Relaxed structures from a DFT study of interstitial O next to interstitial O in Si (Fd-3m)

They can include metastable forms, forms that only their symmetry keeps from distorting, and reference structures, such as a clean host or a free molecule. Many lattices were held, and may come from another functional. Learned potentials proposed many of the starting structures, and made any amorphous part.

A supercell with the defect (2 O and 64 Si atoms), relaxed in r2SCAN:
66
Lattice="10.8884 0 0 0 0 10.8885 0 -10.8885 0" pbc="T T T"
Si 0.687 -10.224 0.659
Si 6.106 -10.207 0.7
Si 3.408 -7.507 0.666
Si 8.834 -7.464 0.698
Si 6.148 -4.761 0.663
Si 8.861 -2.037 0.677
Si 0.701 -4.883 0.791
Si 3.51 -2.068 0.786
Si 10.208 -8.869 2.016
Si 10.229 -3.409 2.036
Si 2.046 -0.7 2.032
Si 7.506 -0.681 2.031
Si 4.751 -8.852 2.054
Si 2.069 -6.215 2.101
Si 7.489 -6.106 2.055
Si 4.852 -3.43 2.099
Si 3.375 -10.206 3.406
Si 8.854 -10.215 3.402
Si 0.669 -7.55 3.404
Si 6.128 -7.49 3.405
Si 3.437 -4.802 3.404
Si 8.844 -4.739 3.406
Si 0.69 -2.054 3.402
Si 6.178 -2.032 3.408
Si 10.198 -6.166 4.702
Si 2.072 -3.424 4.727
Si 4.803 -0.666 4.706
Si 2.017 -8.861 4.784
Si 7.493 -8.849 4.761
Si 4.781 -6.142 4.789
Si 7.498 -3.378 4.784
Si 10.22 -0.687 4.76
Si 0.71 -4.853 6.02
Si 3.49 -2.065 6.028
Si 0.669 -10.212 6.137
Si 6.123 -10.211 6.116
Si 3.394 -7.504 6.132
Si 8.851 -7.485 6.12
Si 6.142 -4.765 6.135
Si 8.847 -2.023 6.136
Si 10.194 -3.548 7.317
Si 2.186 -0.67 7.329
Si 4.757 -8.857 7.486
Si 10.177 -8.843 7.509
Si 2.034 -6.133 7.48
Si 7.499 -6.121 7.494
Si 4.781 -3.395 7.478
Si 7.484 -0.639 7.51
Si 0.651 -2.016 8.393
Si 3.41 -10.24 8.846
Si 0.673 -7.491 8.845
Si 6.028 -7.396 8.83
Si 3.358 -4.717 8.831
Si 6.133 -2.033 8.844
O 10.396 -0.924 8.765
Si 8.61 -9.965 8.892
Si 8.876 -4.768 8.851
O 1.082 -2.453 9.897
Si 2.041 -8.86 10.185
Si 4.707 -6.06 10.204
Si 10.226 -6.134 10.224
Si 7.509 -3.388 10.192
Si 4.772 -0.699 10.222
Si 7.314 -8.676 10.265
Si 9.925 -0.399 10.266
Si 2.171 -3.541 10.472

A supercell with the defect (2 O and 64 Si atoms), relaxed in HSE06:
66
Lattice="10.8884 0 0 0 0 10.8885 0 -10.8885 0" pbc="T T T"
Si 0.687 -10.222 0.663
Si 6.107 -10.205 0.699
Si 3.408 -7.507 0.668
Si 8.834 -7.465 0.697
Si 6.149 -4.762 0.664
Si 8.857 -2.038 0.682
Si 0.701 -4.881 0.79
Si 3.508 -2.067 0.784
Si 10.207 -8.868 2.017
Si 10.229 -3.409 2.037
Si 2.047 -0.699 2.034
Si 7.503 -0.68 2.032
Si 4.752 -8.852 2.055
Si 2.069 -6.213 2.1
Si 7.49 -6.107 2.055
Si 4.851 -3.429 2.097
Si 3.375 -10.206 3.408
Si 8.853 -10.215 3.403
Si 0.669 -7.548 3.403
Si 6.128 -7.49 3.406
Si 3.436 -4.801 3.403
Si 8.844 -4.739 3.407
Si 0.69 -2.054 3.403
Si 6.175 -2.032 3.407
Si 10.197 -6.166 4.704
Si 2.072 -3.423 4.727
Si 4.802 -0.666 4.708
Si 2.017 -8.858 4.783
Si 7.493 -8.849 4.762
Si 4.781 -6.141 4.787
Si 7.497 -3.378 4.783
Si 10.219 -0.686 4.759
Si 0.71 -4.853 6.021
Si 3.489 -2.065 6.03
Si 0.668 -10.209 6.134
Si 6.123 -10.212 6.117
Si 3.394 -7.503 6.132
Si 8.851 -7.487 6.122
Si 6.142 -4.765 6.134
Si 8.845 -2.022 6.134
Si 10.191 -3.547 7.313
Si 2.183 -0.667 7.327
Si 4.757 -8.856 7.486
Si 10.179 -8.844 7.51
Si 2.035 -6.133 7.481
Si 7.498 -6.121 7.493
Si 4.781 -3.395 7.479
Si 7.486 -0.639 7.51
Si 0.646 -2.014 8.388
Si 3.41 -10.238 8.845
Si 0.673 -7.491 8.846
Si 6.029 -7.397 8.829
Si 3.364 -4.723 8.832
Si 6.133 -2.033 8.845
O 10.394 -0.927 8.772
Si 8.615 -9.969 8.894
Si 8.875 -4.769 8.851
O 1.086 -2.466 9.881
Si 2.042 -8.859 10.186
Si 4.71 -6.063 10.206
Si 10.226 -6.133 10.223
Si 7.509 -3.389 10.192
Si 4.772 -0.697 10.22
Si 7.317 -8.677 10.262
Si 9.926 -0.402 10.27
Si 2.173 -3.543 10.47

A supercell with the defect (2 O and 64 Si atoms), relaxed in PBEsol:
66
Lattice="10.8884 0 0 0 0 10.8885 0 -10.8885 0" pbc="T T T"
Si 0.696 -10.232 0.648
Si 6.111 -10.213 0.703
Si 3.413 -7.505 0.663
Si 8.835 -7.466 0.701
Si 6.147 -4.763 0.658
Si 8.87 -2.042 0.674
Si 0.7 -4.893 0.796
Si 3.515 -2.065 0.788
Si 10.212 -8.88 2.006
Si 10.232 -3.414 2.037
Si 2.049 -0.7 2.032
Si 7.516 -0.684 2.027
Si 4.753 -8.854 2.054
Si 2.075 -6.222 2.106
Si 7.488 -6.105 2.055
Si 4.859 -3.433 2.1
Si 3.368 -10.2 3.408
Si 8.859 -10.218 3.403
Si 0.664 -7.557 3.402
Si 6.129 -7.491 3.404
Si 3.439 -4.802 3.404
Si 8.838 -4.733 3.407
Si 0.692 -2.055 3.401
Si 6.182 -2.029 3.406
Si 10.19 -6.169 4.694
Si 2.074 -3.422 4.727
Si 4.804 -0.659 4.699
Si 2.011 -8.862 4.793
Si 7.497 -8.85 4.759
Si 4.783 -6.144 4.789
Si 7.499 -3.373 4.792
Si 10.224 -0.69 4.762
Si 0.713 -4.862 6.009
Si 3.501 -2.069 6.022
Si 0.673 -10.223 6.147
Si 6.127 -10.215 6.114
Si 3.396 -7.505 6.132
Si 8.857 -7.492 6.122
Si 6.148 -4.771 6.136
Si 8.856 -2.023 6.146
Si 10.196 -3.564 7.319
Si 2.202 -0.676 7.336
Si 4.761 -8.86 7.483
Si 10.181 -8.853 7.511
Si 2.033 -6.134 7.477
Si 7.504 -6.127 7.495
Si 4.787 -3.399 7.476
Si 7.491 -0.638 7.511
Si 0.653 -2.021 8.397
O 10.373 -0.91 8.724
Si 3.417 -10.236 8.849
Si 0.672 -7.491 8.842
Si 6.015 -7.384 8.826
Si 3.334 -4.693 8.822
Si 6.135 -2.031 8.841
Si 8.602 -9.955 8.894
Si 8.873 -4.773 8.857
O 1.036 -2.417 9.944
Si 2.046 -8.855 10.182
Si 10.225 -6.138 10.224
Si 4.688 -6.042 10.198
Si 7.508 -3.387 10.192
Si 4.775 -0.699 10.221
Si 7.3 -8.664 10.272
Si 9.928 -0.402 10.259
Si 2.152 -3.526 10.481

A supercell with the defect (2 O and 64 Si atoms), relaxed in RPBE:
66
Lattice="10.8884 0 0 0 0 10.8885 0 -10.8885 0" pbc="T T T"
Si 0.691 -10.227 0.657
Si 6.108 -10.211 0.703
Si 3.411 -7.507 0.663
Si 8.835 -7.466 0.7
Si 6.148 -4.763 0.66
Si 8.865 -2.041 0.678
Si 0.7 -4.892 0.796
Si 3.517 -2.067 0.789
Si 10.21 -8.874 2.013
Si 10.231 -3.413 2.037
Si 2.049 -0.7 2.033
Si 7.511 -0.683 2.03
Si 4.752 -8.853 2.054
Si 2.074 -6.221 2.105
Si 7.489 -6.107 2.055
Si 4.858 -3.433 2.101
Si 3.372 -10.203 3.407
Si 8.857 -10.217 3.404
Si 0.666 -7.554 3.404
Si 6.129 -7.491 3.404
Si 3.439 -4.802 3.404
Si 8.841 -4.736 3.406
Si 0.691 -2.055 3.401
Si 6.182 -2.031 3.408
Si 10.193 -6.168 4.698
Si 2.073 -3.423 4.726
Si 4.804 -0.662 4.701
Si 2.015 -8.861 4.789
Si 7.495 -8.85 4.76
Si 4.782 -6.144 4.789
Si 7.499 -3.377 4.789
Si 10.222 -0.689 4.761
Si 0.713 -4.859 6.014
Si 3.497 -2.068 6.023
Si 0.671 -10.216 6.141
Si 6.123 -10.212 6.114
Si 3.395 -7.504 6.132
Si 8.853 -7.487 6.12
Si 6.146 -4.769 6.135
Si 8.849 -2.023 6.14
Si 10.192 -3.56 7.316
Si 2.198 -0.67 7.329
Si 4.758 -8.858 7.485
Si 10.178 -8.846 7.508
Si 2.033 -6.134 7.479
Si 7.502 -6.124 7.495
Si 4.785 -3.396 7.476
Si 7.485 -0.637 7.508
Si 0.654 -2.02 8.39
O 10.378 -0.906 8.732
Si 3.414 -10.238 8.849
Si 0.672 -7.492 8.843
Si 6.02 -7.389 8.827
Si 3.348 -4.705 8.823
Si 6.135 -2.032 8.842
Si 8.601 -9.956 8.891
Si 8.875 -4.772 8.855
O 1.055 -2.429 9.932
Si 2.043 -8.858 10.184
Si 4.697 -6.05 10.2
Si 10.225 -6.137 10.224
Si 7.509 -3.388 10.192
Si 4.774 -0.7 10.221
Si 7.303 -8.668 10.271
Si 9.921 -0.395 10.268
Si 2.168 -3.54 10.48
